Relaxed structures: I4/mcm AgAuF4(110) on P4mm BaTiO3(110)

1 cell of AgAuF4(110) on 2 of BaTiO3(110), with [1-11] along [1-11]; the film is strained by +4.1% and +1.6% in the plane and −2.9% along its normal. The learned potential PET-MAD placed the film on the substrate, for up to three pairs of terminations. DFT then relaxed up to 6 Å on each side of the interface, with the rest of the substrate held and the rest of the film rigid, and the same atoms of each slab alone.

The interface (12 Ag, 12 Au, 14 Ba, 48 F, 42 O and 14 Ti atoms), relaxed in r2SCAN+rVV10:
142
Lattice="4.0379 5.6231 0 -4.0379 5.6231 0 0 0 56" pbc="T T F"
O -2.065 7.019 6.62
O 1.973 7.019 6.62
Ba -0.002 5.618 7.641
Ba -0.002 11.241 7.641
O -0.074 2.929 7.803
O -0.074 8.552 7.803
Ti -1.979 8.215 7.884
Ti 2.059 8.215 7.884
O -2.082 4.353 9.127
O 1.956 4.353 9.127
O -2.053 7.079 9.291
O 1.985 7.079 9.291
Ba 0.016 2.79 10.64
Ti -1.935 5.542 10.597
Ti 2.103 5.542 10.597
O -0.091 5.612 10.595
O 3.947 5.612 10.595
Ba 0.016 8.413 10.64
O -2.063 4.217 12.023
O 1.974 4.217 12.023
O -2.064 7.029 12.023
O 1.974 7.029 12.023
Ti -1.951 2.812 13.428
O -0.085 2.812 13.428
Ba -4.025 5.623 13.428
Ba 0.013 5.623 13.428
Ti -1.951 8.435 13.428
O -0.085 8.435 13.428
O -2.063 4.217 14.834
O 1.974 4.217 14.834
O -2.064 7.029 14.834
O 1.974 7.029 14.834
Ba 0.013 2.812 16.24
Ti -1.951 5.623 16.24
O -0.085 5.623 16.24
Ti 2.087 5.623 16.24
O 3.953 5.623 16.24
Ba 0.013 8.435 16.24
O -2.063 4.217 17.646
O 1.974 4.217 17.646
O -2.064 7.029 17.646
O 1.974 7.029 17.646
Ti -1.951 2.812 19.052
O -0.085 2.812 19.052
Ba -4.025 5.623 19.052
Ba 0.013 5.623 19.052
Ti -1.951 8.435 19.052
O -0.085 8.435 19.052
O -2.059 7.055 20.441
O 1.966 7.073 20.435
O -2.057 4.241 20.496
O 1.976 4.233 20.464
Ba 0.027 2.813 21.844
Ti 2.099 5.543 21.865
Ti -1.928 5.6 21.88
O -0.089 5.648 21.882
O 3.953 5.64 21.868
Ba 0.007 8.431 21.859
O -2.066 7.094 23.199
O 2 7.08 23.234
O 1.966 4.353 23.284
O -2.069 4.337 23.385
Ti 2.097 8.303 24.542
O -0.077 2.908 24.61
O -0.068 8.484 24.631
Ba 4.03 5.618 24.721
Ti -1.96 8.231 24.684
Ba 0.04 5.639 24.872
O -2.101 6.957 25.853
O 2.029 7.138 25.973
F 1.927 4.182 26.281
F -0.896 4.567 27.19
F 0.445 10.108 27.154
Ag 1.87 8.09 27.834
Au 2.756 4.909 27.927
F -0.467 7.477 27.967
Au -1.506 5.881 28.515
F 1.061 5.371 28.674
F -2.185 4.177 29.409
F 3.62 5.7 29.453
F -2.227 7.192 29.784
Ag -0.27 2.71 30.192
Ag -0.249 8.563 30.266
F 1.716 7.092 30.831
F 1.662 4.143 30.874
F 0.456 1.497 32.131
F -1.025 4.131 32.138
Au -2.307 5.623 32.142
Au 1.727 5.626 32.142
F -0.813 6.906 32.134
F 0.236 9.97 32.135
F 1.646 4.218 33.503
F 1.83 7.03 33.506
Ag -0.286 8.437 34.032
Ag -0.283 2.813 34.099
F -2.396 4.216 34.647
F -2.214 7.036 34.647
F -0.813 1.283 35.997
F 0.236 4.347 35.998
Au -2.311 5.626 36.004
Au 1.731 5.623 36.005
F 0.456 7.12 35.994
F -1.025 9.754 36.001
F -2.392 4.218 37.365
F -2.208 7.03 37.369
Ag -0.286 2.813 37.895
Ag -0.283 8.436 37.961
F 1.642 4.216 38.509
F 1.824 7.036 38.51
F 0.456 1.497 39.857
F -1.025 4.131 39.864
Au -2.307 5.623 39.868
Au 1.727 5.626 39.867
F -0.813 6.906 39.86
F 0.236 9.97 39.86
F 1.646 4.218 41.228
F 1.83 7.03 41.232
Ag -0.283 2.813 41.824
Ag -0.286 8.437 41.758
F -2.396 4.216 42.372
F -2.214 7.036 42.372
F -0.813 1.283 43.723
F 0.236 4.347 43.723
Au -2.311 5.626 43.73
Au 1.731 5.623 43.731
F 0.456 7.12 43.72
F -1.025 9.754 43.726
F -2.378 4.204 45.065
F -2.246 7.045 45.066
Ag -0.291 2.813 45.59
Ag -0.293 8.429 45.779
F 1.538 4.27 46.445
F 1.908 6.984 46.438
F 0.43 1.426 47.536
Au -2.311 5.609 47.547
F -1.017 4.168 47.565
F -0.85 6.886 47.559
F 0.265 9.956 47.569
Au 1.739 5.628 47.834
F 1.473 4.283 49.229
F 2.023 6.978 49.219
Ag -0.256 2.8 49.303

The strained slab of I4/mcm AgAuF4(110) alone (12 Ag, 12 Au and 48 F atoms), relaxed in r2SCAN+rVV10:
72
Lattice="4.0379 5.6231 0 -4.0379 5.6231 0 0 0 35.84" pbc="T T F"
Ag -0.217 8.439 6.584
F -2.517 4.275 6.669
F -1.952 6.977 6.667
Au -2.229 5.626 8.053
F -0.781 1.299 8.33
F 0.371 4.33 8.316
Au 1.813 5.627 8.336
F 0.513 7.067 8.331
F -0.924 9.81 8.341
F -2.403 4.261 9.438
F -2.043 6.991 9.436
Ag -0.209 2.82 10.112
Ag -0.209 8.441 10.267
F 1.739 4.212 10.793
F 1.869 7.055 10.795
F 0.537 1.504 12.118
F -0.944 4.138 12.125
Au -2.226 5.63 12.129
Au 1.808 5.633 12.128
F -0.732 6.913 12.121
F 0.317 9.977 12.121
F 1.726 4.225 13.489
F 1.91 7.037 13.493
Ag -0.206 8.444 14.019
Ag -0.202 2.82 14.085
F -2.315 4.223 14.633
F -2.133 7.043 14.633
F -0.732 1.29 15.984
F 0.317 4.354 15.984
Au -2.23 5.633 15.991
Au 1.812 5.63 15.992
F 0.537 7.127 15.981
F -0.944 9.761 15.988
F -2.311 4.225 17.352
F -2.128 7.037 17.356
Ag -0.206 2.821 17.882
Ag -0.202 8.443 17.948
F 1.723 4.223 18.496
F 1.905 7.043 18.496
F 0.537 1.504 19.843
F -0.732 6.913 19.846
F 0.317 9.977 19.847
F -0.944 4.138 19.85
Au -2.226 5.63 19.855
Au 1.808 5.633 19.854
F 1.726 4.225 21.215
F 1.91 7.037 21.218
Ag -0.206 8.444 21.744
Ag -0.202 2.82 21.811
F -2.315 4.223 22.359
F -2.133 7.043 22.359
F -0.732 1.29 23.709
F 0.317 4.354 23.71
Au -2.23 5.633 23.716
Au 1.812 5.63 23.717
F 0.537 7.127 23.706
F -0.944 9.761 23.713
F -2.297 4.211 25.051
F -2.166 7.052 25.052
Ag -0.21 2.82 25.576
Ag -0.212 8.436 25.766
F 1.619 4.277 26.431
F 1.989 6.991 26.424
F 0.511 1.433 27.523
Au -2.23 5.617 27.533
F -0.769 6.893 27.546
F -0.936 4.175 27.552
F 0.346 9.964 27.556
Au 1.819 5.636 27.82
F 1.554 4.29 29.215
F 2.104 6.985 29.205
Ag -0.175 2.807 29.289
